Relaxed surfaces of Cd2SrHgGeS6 (Cc)

Miller indices refer to the conventional cell with roughly a = 13.1 Å, b = 7.3 Å, c = 12.6 Å, beta = 108.4°. A slab's termination, or an adsorbate's site, needn't be the most stable one. Unless it was free, the lattice is the bulk crystal's, which may come from another functional.

A (11-1) slab (8 Cd, 4 Ge, 4 Hg, 24 S and 4 Sr atoms), relaxed in r2SCAN with the first 19 atoms held:
44
Lattice="7.4843 0 0 0.4868 12.7154 0 0 0 25.7125" pbc="T T F"
Ge 6.9 9.068 10.544
Ge 2.576 2.923 11.112
S 5.224 10.364 11.201
S 2.627 0.713 11.545
S 6.614 7.07 11.543
S 1.241 9.893 11.53
Cd 0.671 12.388 11.634
S 4.566 3.644 11.821
Hg 1.612 6.296 11.932
S 0.819 3.807 12.045
Sr 5.095 8.596 13.668
S 6.516 0.326 13.775
Hg 4.009 0.629 13.779
S 2.834 6.799 14.084
Cd 4.163 4.641 14.223
S 3.429 11.027 14.354
Sr 0.423 2.669 14.821
S 6.534 5.378 14.873
S 3.275 2.555 15.302
S 3.151 10.598 7.669
S 6.106 4.515 8.104
Sr 0.698 6.409 8.222
S 7.007 9.051 8.349
Hg 1.079 11.504 8.329
S 2.465 3.017 8.886
Sr 3.86 0.168 9.027
S 6.688 0.459 9.362
Cd 7.423 2.894 9.367
S 2.967 6.882 9.805
Cd 3.248 9.368 9.919
Cd 5.01 5.469 10.12
S 7.04 9.122 15.695
Cd 7.23 11.6 16.035
Cd 1.567 7.657 16.262
Ge 3.281 11.311 16.554
S 1.218 0.024 17.05
Ge 6.754 5.065 17.137
Cd 4.698 1.809 17.176
Hg 5.346 8.155 17.233
S 3.082 9.318 17.538
S 5.166 12.079 17.531
S 6.826 2.878 17.6
S 1.337 5.594 17.573
S 5.078 5.971 18.215

A (11-1) slab (16 Cd, 8 Ge, 8 Hg, 48 S and 8 Sr atoms), relaxed in r2SCAN with the first 34 atoms held:
88
Lattice="12.7248 0 0 -0.5726 14.9576 0 0 0 27.3357" pbc="T T F"
S 7.032 1.14 11.543
S 0.527 4.881 11.545
S 9.647 6.617 11.53
S 6.746 8.619 11.543
S 0.241 12.359 11.545
S 9.361 14.096 11.53
Cd 12.118 7.282 11.634
Cd 11.832 14.761 11.634
S 3.53 3.055 11.821
S 3.244 10.534 11.821
Hg 6.067 6.109 11.932
Hg 5.781 13.588 11.932
S 3.549 6.806 12.045
S 3.263 14.284 12.045
Sr 8.498 2.716 13.668
Sr 8.212 10.195 13.668
S 0.289 0.98 13.775
Hg 0.495 3.496 13.779
S 0.002 8.458 13.775
Hg 0.209 10.975 13.779
S 6.616 4.907 14.084
S 6.33 12.386 14.084
Cd 4.51 3.496 14.223
Cd 4.224 10.975 14.223
S 10.864 4.474 14.354
S 10.578 11.953 14.354
Sr 2.397 7.158 14.821
Sr 2.11 14.637 14.821
S 5.338 1.155 14.873
S 5.052 8.634 14.873
S 2.392 4.304 15.302
S 2.106 11.783 15.302
S 9.085 0.89 15.836
S 8.799 8.369 15.836
S 9.822 12.007 7.552
Hg 9.25 14.237 7.796
S 11.082 4.586 7.925
S 4.242 9.029 8.126
S 3.696 2.032 8.211
S 8.63 8.107 8.348
S 8.856 1.318 8.407
Sr 6.002 6.847 8.368
Hg 11.862 6.702 8.49
Sr -0.295 11.922 8.781
S 2.883 5.354 8.939
S 2.653 12.446 8.909
Sr 0.795 3.005 9.01
Cd 2.252 14.915 9.01
S 0.256 0.126 9.182
Cd 2.546 7.903 9.453
S 0.131 8.612 9.519
S 6.324 12.502 9.749
Cd 9.432 4.581 9.868
Cd 8.724 11.961 9.912
Cd 5.371 2.494 9.962
S 6.847 4.619 9.982
Cd 5.159 10.345 9.994
Ge 8.755 8.382 10.473
Ge 9.079 0.984 10.601
Ge 2.736 4.99 11.112
Ge 2.441 12.459 11.111
S 9.911 10.143 11.205
S 10.332 2.646 11.355
Cd 11.331 8.346 15.776
Cd 11.61 0.747 15.965
Cd 7.131 6.254 16.028
Cd 6.985 13.774 16.102
Ge 11.01 4.641 16.542
Ge 10.872 12.17 16.531
Ge 4.969 1.086 17.126
Cd 1.628 2.838 17.111
Ge 4.838 8.696 17.129
Cd 1.448 10.259 17.115
Hg 7.672 10.358 17.093
S -0.493 13.782 17.066
Hg 7.818 2.322 17.271
S 8.957 4.775 17.445
S 12.017 6.456 17.366
S 11.691 10.253 17.541
S 2.812 0.785 17.615
S 11.916 2.857 17.57
S 2.708 8.199 17.632
S 8.906 12.444 17.564
S 5.375 10.679 17.86
S 5.328 14.23 17.888
S 5.669 2.981 18.055
S 6.12 7.136 18.109
Sr 9.36 7.388 18.471

A (100) slab (8 Cd, 4 Ge, 4 Hg, 24 S and 4 Sr atoms), relaxed in r2SCAN with the first 20 atoms held:
44
Lattice="7.2961 0 0 0 12.5465 0 0 0 25.5359" pbc="T T F"
S 2.15 4.328 10.293
S 5.146 10.601 10.293
S 5.294 2.117 10.734
S 2.002 8.39 10.734
Cd 0.877 6.198 11.433
Cd 6.419 12.471 11.433
S 1.635 0.081 11.469
S 5.661 6.354 11.469
Cd 2.829 2.316 11.632
Cd 4.467 8.589 11.632
S 1.823 5.956 13.904
S 5.473 12.229 13.904
S 6.884 3.112 13.978
Sr 4.767 5.275 14.029
S 0.412 9.385 13.978
Sr 2.529 11.548 14.029
S 3.227 2.659 14.144
S 4.069 8.932 14.144
Ge 1.477 3.889 14.73
Ge 5.819 10.163 14.73
S 5.389 3.823 7.604
S 1.907 10.096 7.604
S 6.803 0.555 7.911
S 3.097 1.149 7.91
Sr 0.96 3.258 7.889
S 0.494 6.828 7.911
S 4.2 7.422 7.91
Sr 6.336 9.531 7.889
Ge 5.113 1.79 8.476
Ge 2.183 8.063 8.476
Hg 4.445 5.333 9.378
Hg 2.851 11.606 9.378
Hg 6.616 1.089 15.704
Hg 0.68 7.362 15.704
S 1.509 0.029 16.575
S 5.787 6.302 16.575
Cd 3.151 1.93 16.828
Cd 4.145 8.204 16.828
S 1.674 4.056 16.961
S 5.623 10.33 16.961
Cd 6.419 4.019 17.264
Cd 0.878 10.292 17.264
S 5.398 1.879 17.815
S 1.898 8.152 17.815

A (201) slab (12 Cd, 6 Ge, 6 Hg, 36 S and 6 Sr atoms), relaxed in r2SCAN with the first 27 atoms held:
66
Lattice="7.2961 0 0 -3.648 15.8629 0 0 0 30.2061" pbc="T T F"
S 1.498 13.522 12.374
S 1.823 6.343 12.607
Cd 2.771 15.688 12.692
S -2.013 15.846 12.664
Sr 4.767 5.765 12.988
S -1.646 11.659 13.645
Hg 0.695 8.451 13.7
S -0.412 3.755 13.788
S 3.227 3.402 14.117
Ge 1.477 4.764 14.175
Cd 0.819 12.193 14.393
S -1.498 7.748 14.827
S 5.473 0.569 15.061
Cd 4.526 9.915 15.145
S 2.013 10.073 15.117
Sr -1.119 15.854 15.442
S 1.646 5.885 16.098
Hg 6.601 2.677 16.154
S 4.06 13.844 16.241
S 0.421 13.492 16.571
Ge 2.171 14.853 16.629
Cd -0.819 6.42 16.846
S 1.498 1.975 17.281
S -1.825 10.659 17.514
Cd 2.771 4.141 17.599
S 5.283 4.299 17.571
Sr 1.119 10.081 17.895
S 5.41 1.869 7.693
S 2.094 7.513 8.44
S -0.72 15.298 8.92
Sr 0.69 1.27 9.127
Hg 4.802 3.768 9.141
S 2.852 14.59 9.123
Ge 4.921 0.228 9.18
Cd 4.109 7.556 9.691
S 2.249 3.564 9.942
Cd 1.102 5.922 9.99
S -1.836 12.032 10.105
S 5.795 5.744 10.203
Sr 2.499 11.642 10.387
S 5.267 1.447 11.122
Hg -0.784 14.052 11.242
S 0.452 9.588 11.388
S 4.062 9.185 11.686
Ge -1.486 10.543 11.696
Cd 2.828 2.149 11.937
S 5.604 0.053 18.573
Hg 4.328 12.808 18.636
S -0.452 7.717 19.069
Ge 5.126 9.166 19.138
S 3.146 8.277 19.158
Cd 0.8 0.492 19.262
Cd 0.523 13.985 19.454
S 2.124 12.059 19.774
S 1.925 4.981 20.038
S -1.765 14.302 20.213
Sr 6.122 4.326 20.371
Ge 2.257 3.036 20.912
S -1.829 10.179 21.11
S 4.145 2.216 21.177
Cd 2.832 10.122 21.174
S 0.442 1.998 21.389
Cd -0.492 8.054 21.83
Hg 3.446 7.189 22.551
S 5.505 6.097 22.651
S 1.68 8.728 22.899
